Relaxed structures: amorphous Co49B26Fe25

A learned potential made each cell by melting and quenching, and DFT then relaxed it at 0 K.

A cell of the glass, with its volume free (B26Co48Fe25), relaxed in r2SCAN:
99
Lattice="9.8428 0 0 0 9.8428 0 0 0 9.8428" pbc="T T T"
Co 6.877 4.974 0.056
Co 9.075 5.934 0.061
Co 3.028 8.323 0.075
B 2.466 4.524 0.299
Fe 5.435 6.917 0.568
B 7.195 8.734 0.648
Co 6.907 1.044 0.965
Co 1.401 0.059 1.146
B 7.148 3.272 1.249
Fe 8.992 2.045 1.419
Co 3.315 6.213 1.424
Co 8.949 9.447 1.368
Fe 3.875 0.491 1.544
Fe 1.469 2.383 1.639
Co 5.28 2.493 1.738
Co 7.66 6.961 1.662
Fe 0.356 7.226 1.789
B 4.297 8.245 1.796
Fe 3.446 3.674 1.923
Co 8.547 4.574 1.915
Co 1.255 4.855 1.955
Fe 5.709 4.88 2.108
Co 6.152 8.886 2.349
Co 2.46 8.172 2.639
B 7.754 0.688 2.797
B 0.091 3.414 3.011
B 0.636 9.041 3.027
B 3.858 1.889 3.204
Co 7.472 2.809 3.242
B 1.867 6.367 3.17
Co 2.251 0.678 3.315
Fe 4.932 6.924 3.402
Fe 9.805 1.119 3.463
B 6.921 7.406 3.519
Co 8.456 8.711 3.5
Fe 5.743 1.017 3.619
Co 3.442 5.207 3.663
Fe 2.182 3.017 3.872
B 8.766 4.37 3.944
Co 7.073 5.453 3.965
Fe 5.042 3.371 4.095
Fe 4.079 9.134 4.068
Co 0.418 7.318 4.288
Co 1.062 4.965 4.407
B 8.254 7.038 4.575
Fe 7.849 0.989 4.867
Co 6.345 8.786 4.926
B 1.406 1.617 5.097
Co 9.582 2.905 5.067
Co 2.731 7.135 5.051
Fe 1.456 9.37 5.186
Co 3.582 1.435 5.342
Fe 7.325 3.665 5.636
Fe 5.242 5.482 5.557
Co 8.997 5.48 5.661
B 9.781 0.895 5.764
Co 3.221 4.064 5.818
B 1.416 3.416 6.006
Fe 8.578 8.741 6.011
B 4.899 9.79 5.99
Co 6.006 1.602 6.079
B 5.082 3.374 6.138
B 3.226 9.288 6.101
B 0.771 7.681 6.228
Co 7.065 6.826 6.27
Fe 4.594 7.73 6.421
Co 1.425 5.728 6.649
B 3.437 5.898 6.624
Co 1.862 1.585 7.137
Fe 8.332 1.579 7.158
Co 9.781 3.455 7.415
Co 6.376 8.963 7.401
Co 0.351 9.534 7.409
B 4.369 4.505 7.464
Co 2.299 8.051 7.493
Co 4.113 2.391 7.676
Co 9.468 7.056 7.688
Co 6.217 3.626 7.78
Fe 8.043 5.055 7.816
Co 3.933 0.038 7.967
Co 5.742 6.049 8.04
Fe 2.251 3.966 8.098
B 0.311 5.235 8.211
Co 6.23 1.278 8.426
B 4.639 7.967 8.539
Co 3.575 6.248 8.614
B 2.011 0.021 8.772
Co 8.142 9.761 8.889
Co 7.443 7.421 8.964
Fe 0.328 1.39 9.117
Co 8.084 2.802 9.242
Fe 0.411 8.434 9.424
Co 1.487 6.26 9.536
Co 2.702 1.922 9.554
Co 4.408 4.14 9.571
B 4.744 1.612 9.736
B 6.077 2.88 9.718
Fe 0.418 3.856 9.787
Co 5.403 9.282 9.817

A cell of the glass, with its volume free (B26Co50Fe25), relaxed in r2SCAN:
101
Lattice="9.9223 0 0 0 9.9223 0 0 0 9.9223" pbc="T T T"
Co 2.287 6.762 0.017
Co 9.83 6.744 0.052
Co 8.363 1.496 0.53
Co 5.878 6.095 0.527
B 2.487 0.757 0.603
Co 4.625 1.035 0.749
B 6.33 2.15 0.695
Co 4.74 3.806 0.75
Co 7.326 3.97 0.665
Co 3.318 8.892 0.831
B 2.946 4.844 0.874
B 7.647 9.523 0.925
Co 9.827 3.296 1.062
B 9.095 5.14 1.137
Fe 5.736 8.509 1.171
Fe 2.513 2.798 1.278
Fe 0.637 0.688 1.638
Co 3.853 6.463 1.806
Fe 7.782 6.629 1.837
Co 9.18 8.601 1.779
Co 1.218 5.309 1.972
Fe 1.498 7.868 1.975
Co 6.697 0.696 2.234
B 7.232 2.679 2.153
B 4.891 0.029 2.53
B 5.769 6.712 2.513
Fe 2.891 0.736 2.663
Co 4.77 2.351 2.706
Co 5.933 4.562 2.695
Co 0.99 2.987 3.104
Co 8.551 4.192 3.051
Co 3.189 4.376 3.055
Fe 8.894 1.636 3.185
Co 3.697 8.502 3.246
Co 9.683 6.619 3.355
B 8.223 8.007 3.564
B 1.071 1.034 3.652
Co 6.076 8.413 3.653
Co 2.326 6.82 3.936
Co 7.19 6.282 4.039
Fe 0.313 9.053 4.011
Co 6.682 2.368 4.062
B 3.613 2.031 4.316
Fe 4.71 6.242 4.263
B 6.98 4.285 4.408
Co 5.084 0.626 4.531
Co 7.887 9.758 4.46
Co 1.157 4.963 4.7
B 9.898 3.381 4.856
Fe 4.631 3.739 4.891
Fe 2.515 0.345 4.97
B 3.1 5.161 5.106
Co 2.015 2.829 5.176
B 0.63 6.88 5.198
Fe 0.025 1.314 5.425
Fe 8.851 5.308 5.362
Co 8.81 7.67 5.575
Co 4.044 8.298 5.627
B 6.169 9.28 5.596
Co 8.171 3.114 5.655
Fe 6.302 7.294 5.992
Co 6.512 4.991 6.103
B 9.158 9.527 6.307
Fe 7.461 1.009 6.391
Co 2.273 6.627 6.371
Fe 1.269 8.738 6.396
Co 5.94 2.692 6.501
Co 3.762 1.939 6.588
Co 4.419 5.873 6.673
B 3.216 9.8 6.821
Co 2.474 4.283 6.927
Co 5.214 0.005 7.247
Fe 1.6 1.245 7.191
Co 0.202 3.231 7.169
B 8.139 4.394 7.185
Co 0.261 5.853 7.213
B 4.49 3.91 7.346
Co 7.42 8.834 7.32
Co 7.89 6.432 7.657
Fe 3.352 8.055 8.039
Co 9.236 0.786 8.06
Co 9.506 8.214 8.064
Co 7.589 2.618 8.235
B 1.376 7.266 8.209
Co 5.672 7.433 8.341
Fe 6.277 4.716 8.445
Co 3.325 0.57 8.71
Fe 5.231 2.371 8.703
Co 3.015 3.076 8.836
Co 8.969 4.609 8.95
Fe 3.941 5.42 8.941
B 9.329 2.702 9.089
Fe 6.628 0.311 9.182
B 4.783 9.138 9.252
Fe 1.084 1.745 9.428
Fe 1.302 4.58 9.39
Fe 1.283 9.109 9.412
Co 7.688 7.923 9.634
B 7.775 5.915 9.73
B 9.08 9.519 9.759
B 4.323 7.385 9.857

A cell of the glass, with its volume free (B26Co48Fe25), relaxed in r2SCAN:
99
Lattice="9.8452 0 0 0 9.8452 0 0 0 9.8452" pbc="T T T"
B 7.838 8.891 0.004
B 3.058 6.577 0.106
Fe 8.803 6.725 0.281
Co 5.237 8.896 0.342
B 5.337 1.641 0.512
Co 4.97 5.562 0.476
B 1.329 9.417 0.532
Fe 6.674 3.317 0.915
B 7.005 5.616 1.025
Fe 3.52 0.543 1.134
Co 7.125 0.75 1.076
Co 8.939 2.233 1.246
Co 1.234 3.674 1.17
Co 1.416 7.537 1.208
Co 3.92 3.199 1.316
B 0.471 5.583 1.41
Co 1.298 1.309 1.453
Co 7.051 7.857 1.548
Co 9.318 9.096 1.473
Co 2.613 5.483 1.724
Fe 3.77 7.744 1.935
Co 8.64 4.552 2.091
B 2.062 9.218 2.221
B 4.407 5.711 2.372
B 7.246 6.128 2.622
Co 5.409 1.835 2.656
Fe 9.252 6.851 2.662
Co 5.925 4.532 2.774
Co 5.622 9.313 2.773
B 2.438 3.669 2.978
Co 7.983 0.212 3.226
Fe 7.676 2.579 3.23
Co 0.542 2.683 3.218
Fe 2.879 1.57 3.27
B 4.229 3.383 3.292
Fe 0.705 0.271 3.519
Co 0.86 5.07 3.491
Co 5.401 6.82 3.648
Fe 1.587 7.515 3.685
B 9.408 8.497 3.822
Co 7.482 7.751 3.901
Co 3.332 9.059 3.945
B 9.03 3.86 4.074
Fe 3.478 5.142 4.095
B 4.659 0.66 4.188
B 5.916 3.092 4.258
Co 7.699 5.358 4.391
Co 6.476 1.144 4.953
Co 5.645 8.737 5.043
Co 9.304 1.798 5.072
Co 4.153 2.576 5.117
Co 1.81 3.399 5.206
Co 9.43 6.865 5.213
B 0.622 8.868 5.231
Fe 5.611 4.819 5.446
Fe 1.923 0.992 5.495
Co 8.375 9.19 5.489
Co 1.837 5.883 5.588
Fe 4.114 7.02 5.635
Fe 7.541 3.221 5.75
Co 9.561 4.549 5.816
Co 4.166 0.382 6.157
Co 6.883 7.153 6.272
Co 2.203 8.342 6.433
Co 3.598 4.474 6.645
B 7.456 5.241 6.558
B 6.491 9.518 6.639
B 0.023 8.073 6.755
Co 0.393 0.193 7.009
Fe 8.012 1.096 6.961
Co 5.627 2.105 7.002
B 1.042 6.718 7.292
Co 2.868 2.406 7.351
Fe 0.102 2.557 7.37
B 6.426 3.985 7.385
B 2.638 0.147 7.469
Co 1.338 4.573 7.523
B 8.42 4.145 7.553
Co 4.908 8.442 7.565
Co 5.324 5.814 7.67
Fe 8.935 6.25 7.706
Fe 3.038 6.495 7.82
Co 8.184 8.654 7.846
Fe 6.442 0.326 8.649
Co 4.194 0.936 8.697
Fe 7.535 2.556 8.717
Fe 0.539 8.265 8.798
Co 1.679 0.933 8.946
Fe 5.024 3.362 8.871
B 1.356 2.986 9.009
Co 7.152 5.009 9.01
Co 6.646 7.31 9.026
B 4.567 7.186 9.174
Fe 2.958 8.578 9.186
Fe 9.183 0.695 9.303
Co 2.978 4.397 9.252
Co 1.163 5.935 9.369
Fe 9.373 4.099 9.457
B 2.877 2.355 9.669

A cell of the glass, with its volume free (B26Co50Fe25), relaxed in r2SCAN:
101
Lattice="9.9311 0 0 0 9.9311 0 0 0 9.9311" pbc="T T T"
Fe 8.416 9.624 0.03
Co 1.135 4.669 0.076
Co 6.281 4.796 0.276
Co 4.009 5.248 0.427
Fe 7.152 7.311 0.437
Co 8.585 3.729 0.725
B 8.574 1.641 0.815
B 3.089 1.88 0.813
B 9.399 8.137 1.002
Fe 0.826 2.337 1.056
Co 4.691 7.676 1.181
B 2.749 8.338 1.172
Co 5.006 2.817 1.267
Fe 4.547 0.194 1.37
Co 2.03 0.274 1.48
Fe 9.469 6.118 1.467
Co 6.955 0.427 1.633
B 7.037 2.543 1.565
Fe 2.734 3.825 1.815
B 1.452 5.611 1.804
Fe 9.646 0.092 2.143
Co 7.431 5.456 2.19
Co 1.034 7.985 2.307
Co 3.04 6.48 2.408
B 6.248 7.067 2.351
Co 8.101 7.957 2.508
Fe 5.026 5.212 2.619
Co 8.634 2.153 2.746
Co 0.216 4.127 2.669
Co 3.29 1.726 2.915
Fe 3.284 8.836 3.162
Co 5.875 1.613 3.323
B 4.596 3.31 3.308
B 4.734 7.26 3.273
Co 5.838 8.916 3.282
B 1.501 9.843 3.432
Fe 6.945 3.688 3.538
Co 0.935 2.038 3.78
Co 1.141 6.046 3.797
Co 7.929 9.924 3.791
B 4.435 0.406 4.136
Co 2.795 4.145 4.103
B 9.109 3.424 4.311
Fe 8.725 5.509 4.288
Co 6.464 6.611 4.343
Co 9.164 7.785 4.542
Co 3.716 6.265 4.755
B 6.892 8.506 4.946
Co 2.569 0.518 5.049
Co 8.237 1.822 5.043
Fe 1.759 8.049 4.995
Co 0.158 9.878 4.95
Co 4.211 2.284 5.079
Co 5.234 4.469 5.182
Fe 4.439 8.412 5.216
B 6.242 2.493 5.268
B 2.162 2.609 5.345
Co 6.014 0.504 5.507
Co 0.692 4.135 5.488
B 2.008 5.804 5.669
B 0.284 6.21 5.704
Fe 7.57 3.974 5.915
B 7.817 7.306 6.005
Co 8.12 9.405 6.204
Fe 0.403 1.773 6.398
Fe 3.168 4.282 6.574
Co 6.315 6.062 6.653
Co 9.921 7.869 6.828
Fe 5.928 8.405 6.976
Fe 4.099 0.027 7.142
Co 2.872 1.961 7.127
Co 1.82 9.47 7.111
Co 7.724 1.696 7.2
Co 5.392 2.556 7.178
Co 8.72 5.65 7.192
Co 3.36 7.074 7.184
Co 1.248 5.799 7.585
B 5.99 0.672 7.72
Fe 1.152 3.455 7.926
Fe 9.596 0.001 7.975
Co 4.947 4.798 7.998
Co 7.78 7.75 8.133
B 7.471 9.809 8.145
B 1.662 7.781 8.175
Fe 7.411 3.847 8.314
B 2.951 5.265 8.557
B 6.834 5.933 8.59
B 9.444 4.515 8.825
Co 9.335 2.226 8.879
Fe 5.034 7.03 8.864
Fe 1.842 1.118 9.015
Co 4.401 1.308 9.139
B 5.273 3.265 9.199
Fe 9.731 6.963 9.159
Co 3.373 8.901 9.18
Co 3.197 3.317 9.272
Co 5.873 9.233 9.336
Fe 6.782 1.785 9.507
B 8.185 5.477 9.639
Co 0.987 8.934 9.793
Co 2.263 6.778 9.868
